Relaxed structures: P6/mmm HfB2(11-20) on 4H SiC(11-20)

3 cells of HfB2(11-20) on 1 of SiC(11-20), with [1-100] along [1-100]; the film is strained by −1.9% and −3.5% in the plane and +1.0% along its normal. The learned potential PET-MAD placed the film on the substrate, for up to three pairs of terminations. DFT then relaxed up to 6 Å on each side of the interface, with the rest of the substrate held and the rest of the film rigid, and the same atoms of each slab alone.

The strained slab of P6/mmm HfB2(11-20) alone (48 B and 24 Hf atoms), relaxed in r2SCAN+rVV10:
72
Lattice="5.3243 0 0 0 10.0628 0 0 0 25.6" pbc="T T F"
Hf 1.537 2.784 7.167
Hf 1.537 6.139 7.167
Hf 1.537 9.493 7.167
B 3.34 1.107 7.306
B 5.058 1.107 7.306
B 3.34 4.462 7.306
B 5.058 4.462 7.306
B 3.34 7.816 7.306
B 5.058 7.816 7.306
B 0.658 1.107 8.815
B 2.416 1.107 8.815
Hf 4.199 2.785 8.821
B 0.658 4.462 8.815
B 2.416 4.462 8.815
Hf 4.199 6.139 8.821
B 0.658 7.816 8.815
B 2.416 7.816 8.815
Hf 4.199 9.493 8.821
B 3.309 1.107 10.418
B 5.09 1.107 10.418
Hf 1.537 2.785 10.429
B 3.309 4.462 10.418
B 5.09 4.462 10.418
Hf 1.537 6.139 10.429
B 3.309 7.816 10.418
B 5.09 7.816 10.418
Hf 1.537 9.493 10.429
B 0.648 1.107 12.004
B 2.426 1.107 12.003
Hf 4.199 2.785 12.016
B 0.648 4.462 12.004
B 2.426 4.462 12.003
Hf 4.199 6.139 12.016
B 0.648 7.816 12.004
B 2.426 7.816 12.003
Hf 4.199 9.493 12.016
B 3.314 1.107 13.586
B 5.084 1.108 13.586
Hf 1.537 2.785 13.586
B 3.314 4.462 13.586
B 5.084 4.462 13.586
Hf 1.537 6.139 13.586
B 3.314 7.816 13.586
B 5.084 7.816 13.586
Hf 1.537 9.493 13.586
B 0.649 1.107 15.153
B 2.425 1.106 15.152
Hf 4.199 2.785 15.174
B 0.649 4.461 15.153
B 2.425 4.461 15.152
Hf 4.199 6.139 15.174
B 0.649 7.815 15.153
B 2.425 7.815 15.152
Hf 4.199 9.493 15.174
B 3.315 1.106 16.745
B 5.083 1.107 16.744
Hf 1.537 2.784 16.744
B 3.315 4.46 16.745
B 5.083 4.461 16.744
Hf 1.537 6.139 16.744
B 3.315 7.814 16.745
B 5.083 7.815 16.744
Hf 1.537 9.493 16.744
B 0.677 1.106 18.276
B 2.398 1.108 18.272
B 0.677 4.46 18.276
B 2.398 4.462 18.272
B 0.677 7.815 18.276
B 2.398 7.816 18.272
Hf 4.2 2.783 18.37
Hf 4.2 6.137 18.37
Hf 4.2 9.492 18.37
